Relaxed point defects in RaHfO3 (Pm-3m)

Each is one defect in a periodic cell, named by the atoms that it adds and removes. Nearby atoms may have rearranged, and its site needn't be the most stable one. Unless it was free, the lattice is the bulk crystal's, which may come from another functional.

O in place of one Hf atom (Hf11O37Ra12, charge -4), loosely relaxed in r2SCAN:
60
Lattice="4.2179 8.4358 4.2179 4.2179 4.2179 -8.4358 -4.2179 8.4358 -4.2179" pbc="T T T"
Hf 2.107 10.504 -10.545
O 1.388 12.464 -10.507
Ra 4.056 16.741 -8.589
Ra -0.007 8.462 -8.445
O 2.112 10.579 -8.439
Ra -0.003 12.8 -8.383
Ra 4.182 12.818 -8.413
O 2.099 14.745 -8.198
O 2.062 8.497 -6.351
Hf -2.092 10.583 -6.376
O 0.023 10.582 -6.391
Hf 2.129 10.582 -6.353
O -0.061 6.388 -6.316
Hf 2.075 6.354 -6.316
O 3.989 6.418 -6.314
O 6.317 8.699 -6.327
O 4.207 10.65 -6.348
Hf 6.324 10.643 -6.327
O 6.326 12.762 -6.317
Hf 2.055 14.767 -6.258
O 4.214 14.804 -6.273
Hf 6.318 14.823 -6.327
O 2.04 16.881 -6.274
O 4.17 18.776 -6.346
O 2.095 12.66 -6.242
Ra 4.357 8.303 -4.357
O -2.106 10.537 -4.443
Ra 0.009 8.583 -4.278
Ra -0.002 4.243 -4.227
O -2.108 6.36 -4.207
O 2.045 6.369 -4.197
O 2.179 10.549 -4.248
O 6.31 10.636 -4.223
Ra 4.204 12.68 -4.199
O 6.278 14.805 -4.228
Ra -0.147 12.527 -4.067
O 2.101 14.769 -4.144
O -1.374 8.238 -2.152
O 2.103 16.898 -2.192
O 2.157 4.246 -2.138
O 0.045 6.112 -2.08
Hf 2.061 6.347 -2.082
O 2.12 8.436 -2.115
Hf 2.159 10.532 -2.139
O 0.24 10.639 -2.124
O 4.276 10.562 -2.113
Hf 6.359 10.556 -2.137
O 2.183 12.695 -2.099
O 6.296 12.676 -2.114
Hf 2.088 14.784 -2.081
O -0.001 14.858 -2.096
O 4.182 6.336 -2.039
O 6.327 10.597 -0.065
Ra 0.031 0.17 -0.015
O 2.099 6.426 -0.001
Ra 4.209 8.459 -0.02
O 2.15 10.567 0.01
Ra 0.147 4.103 0.146
O 4.21 10.599 2.056
O 2.097 12.65 2.096

O in place of one Hf atom (Hf11O37Ra12, charge -1, atomic moments summing to 2.7 μB), loosely relaxed in r2SCAN:
60
Lattice="4.2179 8.4358 4.2179 4.2179 4.2179 -8.4358 -4.2179 8.4358 -4.2179" pbc="T T T"
O 2.075 14.024 -10.555
Hf 2.112 10.353 -10.538
O 0.044 10.61 -10.549
Ra 4.064 16.707 -8.587
O 2.112 10.601 -8.469
Ra 4.236 4.307 -8.414
Ra 0.005 12.728 -8.434
Ra 4.368 8.278 -8.282
O 2.076 14.696 -8.219
Hf -2.108 10.547 -6.394
O 0.014 10.561 -6.387
Hf 2.036 6.328 -6.324
O 3.995 6.283 -6.314
O 2.062 8.457 -6.341
O 6.33 8.625 -6.321
Hf 2.11 10.552 -6.342
O 4.207 10.593 -6.336
Hf 6.323 10.599 -6.329
O 2.105 12.633 -6.253
O 6.328 12.712 -6.321
Hf 6.319 14.736 -6.33
O 4.22 14.751 -6.288
O 2.142 16.871 -6.292
O 6.316 16.852 -6.333
Hf 2.096 14.729 -6.238
O -2.108 10.494 -4.437
Ra 4.34 8.299 -4.338
O 2.045 6.341 -4.199
O -2.119 6.391 -4.17
Ra -0.007 8.513 -4.215
O 2.15 10.525 -4.234
O 6.343 10.585 -4.222
Ra 4.2 12.643 -4.197
O 6.277 14.776 -4.231
Ra 4.198 16.857 -4.196
Ra -0.13 12.514 -4.099
O 2.091 14.741 -4.149
O 2.086 4.239 -2.155
O 2.101 16.861 -2.182
Hf 2.092 6.335 -2.102
O 4.196 6.305 -2.064
O -0.037 6.381 -2.104
O 2.176 8.415 -2.111
O -2.094 8.513 -2.101
O 0.215 10.486 -2.146
Hf 2.197 10.511 -2.116
O 4.286 10.522 -2.122
Hf 6.361 10.538 -2.145
O 6.256 12.644 -2.111
O 2.138 12.654 -2.076
O -0.006 14.807 -2.09
Hf 2.072 14.756 -2.069
O 4.147 14.779 -2.085
O 6.348 10.56 -0.068
O 2.095 6.374 -0.006
Ra 4.228 8.425 -0.019
Ra -0.014 8.493 -0.014
O 2.139 10.535 0.005
Ra 4.23 12.638 -0.023
O 4.2 10.558 2.059

O in place of one Hf atom (Hf11O37Ra12, charge -3, atomic moments summing to 0.9 μB), loosely relaxed in r2SCAN:
60
Lattice="4.2179 8.4358 4.2179 4.2179 4.2179 -8.4358 -4.2179 8.4358 -4.2179" pbc="T T T"
O 1.766 13.641 -10.83
Hf 2.109 10.362 -10.541
O 0.048 10.607 -10.544
Ra 0.066 12.777 -8.5
Ra 4.214 4.302 -8.435
O 2.117 10.513 -8.448
Ra 4.375 8.279 -8.275
O 2.093 14.733 -8.185
Hf -2.09 10.567 -6.396
O 0.02 10.573 -6.403
O 6.292 16.828 -6.352
Hf 2.035 6.348 -6.304
O 3.953 6.4 -6.282
O 2.018 8.472 -6.317
O 6.324 8.66 -6.326
Hf 2.113 10.551 -6.34
O 4.204 10.613 -6.342
Hf 6.318 10.587 -6.333
O 2.094 12.636 -6.254
O 6.336 12.718 -6.312
Hf 2.08 14.735 -6.264
O 4.226 14.749 -6.273
Hf 6.32 14.751 -6.328
O 2.144 16.891 -6.278
O -2.079 10.584 -4.47
Ra 4.342 8.305 -4.331
O 2.025 6.349 -4.191
O -2.112 6.37 -4.172
Ra -0.055 8.559 -4.15
O 2.177 10.53 -4.244
O 6.342 10.61 -4.215
Ra 4.2 12.656 -4.197
O 6.278 14.791 -4.227
Ra 4.192 16.86 -4.205
Ra -0.12 12.519 -4.085
O 2.096 14.756 -4.134
O 2.12 4.251 -2.184
O 2.105 16.88 -2.165
O -0.018 6.281 -2.092
Hf 2.089 6.335 -2.099
O 2.179 8.417 -2.123
O 0.243 10.522 -2.124
Hf 2.163 10.515 -2.134
O 4.299 10.54 -2.116
Hf 6.357 10.55 -2.14
O 2.156 12.669 -2.076
O 6.27 12.666 -2.107
O -0.001 14.83 -2.089
Hf 2.074 14.762 -2.075
O 4.138 14.795 -2.086
O 4.189 6.308 -2.042
O -1.84 8.276 -1.917
Ra -0.181 12.456 -0.181
O 6.349 10.572 -0.072
O 2.092 6.394 -0.009
Ra 4.23 8.435 -0.019
Ra 0 8.539 -0.007
O 2.156 10.534 0.013
Ra 4.229 12.642 -0.023
O 4.204 10.572 2.061

O in place of one Hf atom (Hf11O37Ra12, charge +1, atomic moments summing to 2.6 μB), loosely relaxed in r2SCAN:
60
Lattice="4.2179 8.4358 4.2179 4.2179 4.2179 -8.4358 -4.2179 8.4358 -4.2179" pbc="T T T"
O 0.049 10.604 -10.551
Hf 2.125 10.377 -10.51
O 2.129 12.886 -10.303
O 2.137 14.244 -10.038
O 2.114 14.513 -8.68
O 2.108 10.542 -8.452
Ra -0.021 8.457 -8.421
Ra -0.069 12.629 -8.414
Hf -2.128 10.547 -6.39
O 0.01 10.556 -6.366
O 4.218 10.6 -6.351
O 0.028 14.757 -6.418
O 4.168 14.769 -6.407
O 2.131 16.834 -6.432
O 2.137 4.274 -6.337
O 3.964 6.097 -6.307
Hf 1.933 6.402 -6.315
O 2.121 8.452 -6.332
O 6.262 8.6 -6.287
Hf 2.115 10.574 -6.337
O 2.111 12.672 -6.335
Hf 6.32 14.752 -6.332
Hf 2.089 14.718 -6.148
O -2.115 10.514 -4.411
Ra 4.242 8.388 -4.299
O 2.126 18.966 -4.304
O -2.114 6.427 -4.17
O 2.001 6.374 -4.212
O 2.182 10.561 -4.247
O 6.353 10.598 -4.239
Ra 4.232 12.645 -4.215
O 2.085 14.764 -4.205
O 6.229 14.823 -4.239
Ra -0.059 8.588 -4.126
Ra -0.118 12.508 -4.106
O 2.09 4.24 -2.158
Hf 6.379 10.5 -2.159
O 2.092 16.879 -2.164
Hf 2.107 6.339 -2.127
O -0.022 6.39 -2.086
O 2.214 8.441 -2.119
O 0.241 10.528 -2.124
Hf 2.199 10.553 -2.118
O 4.323 10.598 -2.147
O 2.146 12.692 -2.08
O -0.004 14.792 -2.115
O 4.132 14.784 -2.118
Hf 2.06 14.777 -2.03
Ra -0.074 12.546 -0.137
Ra 0.038 0.107 0.038
O 2.139 6.363 -0.024
Ra 0.082 8.427 -0.004
Ra 4.222 8.458 -0.007
O 2.174 10.559 0.005
Ra 4.23 12.642 -0.004
Ra 0.114 4.108 0.11
Hf 2.122 6.391 2.103
O 2.109 8.497 2.106
O 4.19 10.58 2.07
O 2.095 12.66 2.086

Ra in place of one O atom (Hf12O35Ra13, charge +2), loosely relaxed in r2SCAN:
60
Lattice="4.2179 8.4358 4.2179 4.2179 4.2179 -8.4358 -4.2179 8.4358 -4.2179" pbc="T T T"
O 2.089 8.448 -10.521
O 0.007 10.635 -10.547
Hf 2.116 10.577 -10.536
O 2.031 14.747 -8.513
O 2.199 6.293 -8.366
O -2.089 10.538 -8.382
O 2.081 10.556 -8.408
Ra 4.222 12.637 -8.422
Ra -0.027 12.389 -7.814
Ra 4.243 5.257 -6.283
O -0.121 6.469 -6.34
Hf 1.802 6.469 -6.342
O 1.943 8.512 -6.312
Hf -2.193 10.488 -6.256
Hf 2.142 10.503 -6.26
O 4.209 10.485 -6.342
O 2.14 12.661 -6.293
O 0.006 14.748 -6.312
Hf 2.125 14.789 -6.33
O 4.216 14.786 -6.346
O 2.133 16.884 -6.349
O -0.059 10.505 -6.141
O 2.214 6.288 -4.298
O 6.338 10.545 -4.253
Ra 4.237 12.637 -4.254
O 2.125 14.771 -4.257
Ra 0.007 4.205 -4.187
Ra -0.041 8.455 -4.186
Ra 4.241 8.474 -4.189
O 2.185 10.552 -4.195
Ra 0.056 12.709 -4.202
Ra 4.161 16.94 -4.246
O -2.275 10.481 -4.097
O -0.009 14.721 -2.25
O 0.01 6.312 -2.169
Hf 2.087 14.707 -2.161
Hf 2.087 6.347 -2.116
O -1.913 8.428 -2.095
O 2.114 8.43 -2.128
O 4.267 10.529 -2.076
Hf 2.221 10.553 -2.104
Hf 6.344 10.581 -2.115
Hf -1.761 10.696 -2.091
O 0.162 10.681 -2.112
O 6.165 12.641 -2.115
O -1.949 12.723 -2.141
O 2.194 12.661 -2.134
O 2.054 16.869 -2.132
O 2.066 4.196 -2.038
Ra 4.224 8.438 -0.085
Ra -0.033 4.262 -0.04
O 2.067 6.342 -0.042
O 2.135 10.57 0.012
Ra 0.056 12.715 0.049
O 2.06 14.749 -0.029
Hf 2.054 6.286 2.032
O 2.06 8.437 2.05
O 4.179 10.523 2.107
Hf 2.085 10.572 2.082
Ra 4.146 8.165 3.646

Ra in place of one O atom (Hf12O35Ra13, charge +4), loosely relaxed in r2SCAN:
60
Lattice="4.2179 8.4358 4.2179 4.2179 4.2179 -8.4358 -4.2179 8.4358 -4.2179" pbc="T T T"
Hf 2.106 10.606 -10.541
O 0.012 10.795 -10.52
O 2.089 14.771 -8.538
O -2.103 10.541 -8.388
O 2.097 10.527 -8.416
O 2.138 6.312 -8.344
Ra 4.288 16.917 -8.336
Ra -0.011 12.319 -7.963
Hf 1.591 6.429 -6.353
Hf 6.25 10.482 -6.402
O 0.011 14.739 -6.388
O 2.043 4.318 -6.331
Ra 4.243 5.641 -6.276
O 2.202 8.352 -6.32
O 6.235 8.367 -6.345
Hf -2.198 10.468 -6.255
Hf 2.157 10.464 -6.271
O 4.207 10.495 -6.348
O 2.122 12.616 -6.309
Hf 2.122 14.764 -6.342
O 4.215 14.755 -6.339
Hf 6.303 14.768 -6.339
O 2.172 16.902 -6.34
O 6.273 16.906 -6.311
O -0.009 10.419 -6.203
O 2.142 6.314 -4.331
Ra 4.203 12.621 -4.298
Ra 0.052 12.689 -4.29
O 2.063 14.748 -4.264
Ra 4.13 16.923 -4.278
Ra -0.035 8.442 -4.175
O 2.207 10.509 -4.205
O 6.332 10.531 -4.238
Ra -0.011 4.194 -4.144
Ra 4.279 8.521 -4.107
O -2.181 10.516 -4.085
O 0 6.341 -2.15
O -0.08 14.639 -2.186
Hf 1.973 14.683 -2.161
O 2.099 4.188 -2.072
Hf 2.117 6.342 -2.141
O 2.155 8.436 -2.119
O -2.004 8.543 -2.085
Hf 2.3 10.553 -2.091
O 4.316 10.561 -2.099
Hf 6.369 10.605 -2.102
Hf -1.573 10.68 -2.091
O 0.271 10.675 -2.119
O 2.205 12.659 -2.128
O 3.969 14.944 -2.126
O 1.978 16.851 -2.121
O -0.034 2.103 -2.048
Ra -0.039 4.307 -0.131
Ra 4.224 8.423 -0.051
O 2.085 6.299 -0.043
Ra 0.037 8.396 0.036
O 2.171 10.559 0.026
O 2.032 14.76 -0.011
O 2.079 8.401 2.071
Ra 4.126 8.154 3.806

Ra in place of one O atom (Hf12O35Ra13, charge -2), loosely relaxed in r2SCAN:
60
Lattice="4.2179 8.4358 4.2179 4.2179 4.2179 -8.4358 -4.2179 8.4358 -4.2179" pbc="T T T"
Ra 0.065 13.112 -9.972
O 2.084 14.812 -8.514
O 2.091 10.546 -8.427
Ra 4.234 16.943 -8.417
Ra -0.069 12.364 -7.251
Hf 1.934 6.441 -6.463
O 4.211 18.951 -6.481
O 2.134 8.437 -6.364
O 4.242 10.515 -6.359
Hf 2.119 14.791 -6.369
O 4.204 14.836 -6.414
O 2.116 16.897 -6.358
Hf -2.175 10.477 -6.281
Hf 2.155 10.474 -6.295
O 2.285 12.682 -6.243
O 0.014 10.202 -6.127
O 2.136 6.326 -4.282
O 6.311 10.558 -4.271
Ra 4.206 12.659 -4.274
O 6.208 14.843 -4.289
Ra 4.169 16.936 -4.28
Ra 0.02 4.241 -4.221
Ra 0.037 8.403 -4.209
Ra 4.243 8.422 -4.236
O 2.181 10.54 -4.214
O -2.105 10.568 -4.231
O 2.121 14.785 -4.247
Ra 0.066 12.738 -4.003
O -1.773 8.479 -2.257
O 6.06 12.689 -2.299
Hf -1.903 10.668 -2.213
O -2.04 12.726 -2.175
O -0.022 14.781 -2.164
O 2.038 16.829 -2.163
O 0.003 6.34 -2.141
Hf 2.064 6.338 -2.125
Hf -2.089 6.391 -2.12
O 2.129 8.452 -2.133
Hf 2.183 10.54 -2.127
O 4.237 10.526 -2.079
O 0.126 10.601 -2.11
Hf 6.338 10.613 -2.117
O 2.141 12.666 -2.146
Hf 2.109 14.771 -2.129
O 4.134 14.822 -2.106
O 1.89 4.238 -1.963
O 4.221 6.39 -2.024
Ra 4.221 8.446 -0.093
Ra -0.025 4.239 -0.046
O 2.092 6.391 -0.019
Ra -0.019 8.451 -0.032
O 6.308 10.537 0.014
O 2.124 10.571 -0.031
O 2.092 14.773 -0.041
Hf 2.072 10.618 2.04
Hf 2.069 6.356 2.068
O 2.074 8.47 2.066
O 4.145 10.549 2.09
O 2.092 12.686 2.058
Ra 4.185 8.429 3.815

Ra in place of one O atom (Hf12O35Ra13, charge -4), loosely relaxed in r2SCAN:
60
Lattice="4.2179 8.4358 4.2179 4.2179 4.2179 -8.4358 -4.2179 8.4358 -4.2179" pbc="T T T"
Hf 2.088 10.586 -10.538
Ra 0.005 12.788 -10.537
Ra 0.018 8.435 -8.443
Ra 4.197 8.45 -8.42
O 2.102 10.553 -8.38
Ra 4.201 12.685 -8.413
O 2.224 14.842 -8.391
Ra -0.073 12.533 -7.639
Hf 6.282 14.86 -6.365
Hf 2.104 6.306 -6.338
O -0.04 6.448 -6.337
O 2.162 8.457 -6.314
Hf 2.145 10.488 -6.288
Hf 6.305 10.545 -6.332
Hf -2.102 10.565 -6.325
O 4.23 10.552 -6.339
O 2.166 12.668 -6.253
Hf 2.142 14.812 -6.322
O 4.202 14.815 -6.327
O 2.054 16.85 -6.293
O 4.204 18.598 -6.326
O 0.053 10.427 -6.153
O -2.097 6.36 -4.256
O 6.256 14.801 -4.302
O 2.119 2.136 -4.226
Ra -0.03 4.264 -4.22
Ra 0.026 8.428 -4.218
Ra 4.233 8.38 -4.238
O 2.176 10.544 -4.196
O 6.276 10.519 -4.249
O -2.067 10.572 -4.228
Ra 4.235 12.669 -4.238
O 2.119 14.746 -4.231
O 2.001 6.366 -4.131
Ra 0.011 12.685 -4.088
O 2.169 16.863 -2.286
O 0.071 10.715 -2.156
O -0.012 14.771 -2.183
O 0.004 6.307 -2.059
Hf 2.015 6.366 -2.085
O -1.651 8.48 -2.113
O 2.062 8.471 -2.075
O 4.173 10.501 -2.064
Hf -2.063 10.555 -2.13
Hf 2.123 10.566 -2.106
Hf 6.34 10.569 -2.086
O 2.163 12.683 -2.137
O 5.875 12.674 -2.115
Hf 2.175 14.771 -2.131
O 4.213 6.382 -2.048
O 2.028 4.278 -1.933
Ra 4.215 8.461 -0.127
O 2.097 6.384 0.023
O 2.045 10.579 -0.032
Ra -0.001 12.71 -0.007
O 4.184 10.699 1.911
O 2.05 8.457 2.033
O 2.125 4.276 2.078
O 2.118 12.663 2.087
Ra 4.284 8.649 3.443

Ra in place of one O atom (Hf12O35Ra13, charge +3, atomic moments summing to 0.5 μB), loosely relaxed in r2SCAN:
60
Lattice="4.2179 8.4358 4.2179 4.2179 4.2179 -8.4358 -4.2179 8.4358 -4.2179" pbc="T T T"
O 2.068 8.459 -10.521
O 0.011 10.748 -10.536
O 2.048 14.758 -8.53
O 2.181 6.3 -8.354
O -2.092 10.542 -8.382
O 2.085 10.552 -8.409
Ra 4.232 12.629 -8.414
Ra 4.282 16.937 -8.365
Ra -0.027 12.364 -7.817
Hf 6.299 14.788 -6.353
O 2.157 16.894 -6.351
Ra 4.247 5.282 -6.288
Hf 1.734 6.472 -6.344
O 1.979 8.477 -6.319
Hf -2.198 10.482 -6.253
Hf 2.147 10.499 -6.26
O 4.207 10.472 -6.343
O 2.139 12.65 -6.294
O 0.008 14.747 -6.334
Hf 2.126 14.785 -6.333
O 4.216 14.776 -6.346
O -0.048 10.48 -6.146
O 2.194 6.298 -4.313
O 6.339 10.542 -4.252
Ra 4.23 12.633 -4.268
O 2.108 14.767 -4.261
Ra 4.148 16.943 -4.257
Ra 0.004 4.203 -4.168
Ra -0.039 8.451 -4.183
Ra 4.251 8.466 -4.183
O 2.196 10.539 -4.198
Ra 0.057 12.708 -4.233
O -2.251 10.492 -4.083
O 0.009 6.317 -2.159
O -0.03 14.694 -2.241
Hf 2.05 14.695 -2.162
Hf 2.095 6.346 -2.119
Hf -2.096 6.369 -2.097
O 2.127 8.433 -2.126
O -1.919 8.468 -2.088
Hf 2.256 10.548 -2.102
O 4.283 10.532 -2.088
Hf 6.349 10.591 -2.114
Hf -1.686 10.705 -2.09
O 0.196 10.671 -2.115
O -2 12.685 -2.134
O 2.194 12.658 -2.134
O 6.179 12.678 -2.116
O 4.064 14.906 -2.126
O 2.037 16.86 -2.132
O 2.071 4.192 -2.039
Ra -0.043 4.256 -0.051
Ra 4.227 8.435 -0.079
O 2.068 6.328 -0.042
O 2.147 10.571 0.015
O 2.049 14.754 -0.025
Hf 2.041 6.284 2.029
O 2.059 8.425 2.05
O 4.18 10.527 2.127
Ra 4.133 8.159 3.655

Ra in place of one O atom (Hf12O35Ra13, charge -1, atomic moments summing to 0.8 μB), loosely relaxed in r2SCAN:
60
Lattice="4.2179 8.4358 4.2179 4.2179 4.2179 -8.4358 -4.2179 8.4358 -4.2179" pbc="T T T"
Ra 0.031 13.183 -9.932
O 2.088 14.807 -8.514
O -2.107 10.548 -8.43
O 2.091 10.549 -8.424
Ra -0.019 12.309 -7.264
Hf 1.916 6.46 -6.474
O 4.21 18.993 -6.471
O 2.118 8.446 -6.369
O 4.243 10.514 -6.364
Hf 2.132 14.8 -6.363
O 4.213 14.845 -6.411
O 2.117 16.9 -6.358
Hf -2.179 10.468 -6.283
Hf 2.168 10.465 -6.28
O 2.289 12.702 -6.237
O 0 10.196 -6.108
O 2.141 6.326 -4.286
O 6.309 10.555 -4.274
Ra 4.206 12.662 -4.27
O 6.221 14.832 -4.293
Ra 4.17 16.936 -4.275
Ra 0.027 4.241 -4.231
Ra 0.027 8.396 -4.2
Ra 4.243 8.419 -4.242
O 2.184 10.542 -4.211
O -2.122 10.552 -4.233
O 2.124 14.798 -4.248
Ra 0.066 12.742 -4.032
O 6.073 12.667 -2.288
O -1.812 8.463 -2.242
Hf -1.891 10.676 -2.218
O -2.019 12.729 -2.18
O -0.021 14.783 -2.166
O 2.017 16.839 -2.155
O 0.004 6.331 -2.143
Hf 2.069 6.341 -2.13
Hf -2.095 6.385 -2.11
O 2.118 8.446 -2.132
Hf 2.185 10.541 -2.128
O 4.234 10.521 -2.088
O 0.126 10.62 -2.118
Hf 6.319 10.601 -2.131
O 2.138 12.669 -2.145
Hf 2.103 14.77 -2.126
O 4.122 14.821 -2.109
O 1.927 4.24 -1.976
O 4.224 6.364 -2.048
Ra 4.215 8.442 -0.08
Ra -0.019 4.238 -0.045
O 2.098 6.39 -0.027
Ra -0.023 8.456 -0.025
O 2.127 10.574 -0.031
Ra 0.014 12.723 0.004
O 2.09 14.772 -0.037
Hf 2.071 10.614 2.037
Hf 2.068 6.352 2.059
O 2.074 8.472 2.062
O 4.156 10.541 2.086
O 2.096 12.691 2.064
Ra 4.16 8.398 3.84

Ra in place of one O atom (Hf12O35Ra13, charge -3, atomic moments summing to 0.7 μB), loosely relaxed in r2SCAN:
60
Lattice="4.2179 8.4358 4.2179 4.2179 4.2179 -8.4358 -4.2179 8.4358 -4.2179" pbc="T T T"
Hf 2.096 10.561 -10.546
Ra -0.007 12.793 -10.546
Ra 4.201 8.438 -8.429
Ra 0.014 8.463 -8.442
O 2.094 10.569 -8.395
Ra 4.196 12.682 -8.414
O 2.206 14.818 -8.377
Ra -0.064 12.62 -7.643
Hf 6.281 14.849 -6.36
Hf 2.077 6.33 -6.332
O -0.04 6.459 -6.315
O 2.147 8.467 -6.318
Hf 2.15 10.499 -6.291
Hf 6.299 10.532 -6.34
Hf -2.095 10.57 -6.33
O 4.227 10.553 -6.333
Hf 2.151 14.825 -6.311
O 4.211 14.811 -6.323
O 2.063 16.855 -6.292
O 4.211 18.606 -6.332
O 0.053 10.466 -6.193
O 2.155 12.665 -6.25
O 6.298 10.538 -4.252
O 6.26 14.794 -4.281
O 2.131 2.158 -4.226
Ra -0.022 4.249 -4.216
O -2.116 6.365 -4.249
Ra 0.017 8.448 -4.217
Ra 4.234 8.398 -4.222
O 2.164 10.543 -4.202
O -2.061 10.557 -4.244
Ra 4.238 12.658 -4.237
O 2.139 14.744 -4.223
O 2.025 6.36 -4.144
Ra 0.004 12.672 -4.089
O 2.168 16.871 -2.284
O -0.008 14.756 -2.203
O 0.003 6.298 -2.08
Hf 2.01 6.377 -2.076
O -1.682 8.465 -2.109
O 2.053 8.468 -2.077
Hf -2.077 10.548 -2.121
O 4.176 10.504 -2.065
Hf 2.121 10.564 -2.107
Hf 6.335 10.566 -2.097
O 0.066 10.702 -2.144
O 2.166 12.68 -2.132
O 5.889 12.687 -2.114
Hf 2.179 14.757 -2.143
O 2.046 4.274 -1.951
O 4.208 6.4 -2.024
Ra 4.214 8.463 -0.134
O 2.079 6.38 0.018
O 2.056 10.575 -0.022
Ra -0.007 12.703 -0.009
O 2.067 8.458 2.039
O 4.188 10.671 1.951
O 2.115 4.268 2.086
O 2.126 12.653 2.088
Ra 4.303 8.566 3.431

Hf in place of one O atom (Hf13O35Ra12, charge +2), loosely relaxed in r2SCAN:
60
Lattice="4.2179 8.4358 4.2179 4.2179 4.2179 -8.4358 -4.2179 8.4358 -4.2179" pbc="T T T"
O 0.001 10.571 -10.557
Hf 0.001 12.834 -10.554
O 2.002 12.682 -10.544
Ra -0.012 8.49 -8.428
O -2.08 10.586 -8.439
O 2.098 10.559 -8.422
Ra 4.202 12.681 -8.425
O 2.174 14.821 -8.406
Ra 0.013 12.686 -7.859
Hf 6.27 10.544 -6.361
Hf 6.284 14.803 -6.351
O 2.217 4.25 -6.329
Hf 2.027 6.451 -6.336
O 2.18 8.443 -6.318
O 6.251 8.444 -6.331
O 0.02 10.507 -6.274
Hf 2.148 10.544 -6.294
Hf -2.099 10.56 -6.318
O 4.213 10.563 -6.319
O 2.126 12.67 -6.268
Hf 2.16 14.806 -6.304
O 4.221 14.794 -6.337
O 2.13 16.897 -6.304
Ra 0.023 4.222 -4.215
O -2.115 6.347 -4.23
O 2.034 6.388 -4.19
Ra 4.206 8.412 -4.187
Ra -0.029 8.471 -4.204
O 2.13 10.536 -4.206
O -2.059 10.588 -4.232
O 6.337 10.559 -4.233
Ra 0.015 12.687 -4.177
Ra 4.235 12.662 -4.228
O 2.155 14.782 -4.216
O 6.248 14.823 -4.247
O -0.012 14.725 -2.192
O 0 2.151 -2.149
O 2.106 4.245 -2.078
Hf -2.076 6.263 -2.102
O -0.03 6.371 -2.092
Hf 2.06 6.388 -2.093
O 2.107 8.462 -2.077
O 0.001 10.518 -2.117
Hf 6.297 10.487 -2.114
Hf 2.122 10.562 -2.105
O 4.239 10.572 -2.102
Hf -2.029 10.67 -2.094
O 2.105 12.658 -2.127
Hf 2.135 14.733 -2.135
O 4.22 14.723 -2.108
O 2.114 16.875 -2.15
O 4.217 6.385 -2.047
Ra 4.204 8.443 -0.061
Ra 0.003 4.186 -0.028
O 2.059 6.334 0.004
O 2.096 10.587 -0.012
Ra 0.016 12.703 -0.007
O 2.091 8.452 2.053
O 2.101 12.676 2.084
Ra 4.205 8.408 3.644

Hf in place of one O atom (Hf13O35Ra12, charge +4), loosely relaxed in r2SCAN:
60
Lattice="4.2179 8.4358 4.2179 4.2179 4.2179 -8.4358 -4.2179 8.4358 -4.2179" pbc="T T T"
O 0.061 10.859 -10.516
Hf 0.3 13.056 -10.161
O 1.415 14.33 -8.99
Ra 0.005 8.512 -8.42
O -2.09 10.538 -8.42
O 2.109 10.614 -8.437
Ra 4.169 12.676 -8.439
Ra -0.154 12.468 -7.584
O 4.153 14.797 -6.469
Hf 1.974 6.411 -6.38
Hf 6.279 10.582 -6.368
O 6.27 12.682 -6.381
Hf 6.253 14.79 -6.374
O 2.176 16.905 -6.381
O 2.193 8.424 -6.343
O 6.315 8.466 -6.303
Hf -2.214 10.457 -6.318
Hf 2.179 10.51 -6.278
O 4.225 10.543 -6.316
O 6.273 16.909 -6.326
O 2.437 4.317 -6.245
O 0.022 10.418 -6.212
O 2.13 12.695 -6.248
O 0.025 14.797 -6.24
Hf 2.116 14.795 -6.136
O 2.222 6.332 -4.253
O -2.067 10.641 -4.287
Ra 0.035 4.22 -4.198
Ra 0.045 8.448 -4.24
Ra 4.234 8.411 -4.194
O 2.161 10.536 -4.204
O 6.358 10.608 -4.21
Ra 4.231 12.638 -4.234
O 2.169 14.818 -4.204
O 6.238 14.775 -4.247
Ra 0.062 12.726 -4.138
O -2.154 8.465 -2.472
Hf -1.897 10.738 -2.326
O 2.107 12.666 -2.157
O -0.009 14.757 -2.164
Hf -2.052 6.278 -2.121
O -0.011 6.407 -2.134
Hf 2.069 6.401 -2.083
O 2.14 8.469 -2.099
O 0.047 10.561 -2.064
Hf 2.185 10.572 -2.104
O 4.296 10.637 -2.101
Hf 6.349 10.554 -2.113
Hf 2.1 14.739 -2.057
O 4.211 14.74 -2.094
O 2.075 16.856 -2.092
O 1.977 4.25 -2.026
Ra -0.016 4.221 -0.048
O 2.066 6.363 -0.002
Ra 4.177 8.467 -0.028
O 2.13 10.6 -0.014
Ra 0.038 12.72 0
O 2.09 14.684 -0.018
O 4.174 10.532 2.098
Ra 4.109 8.387 3.846
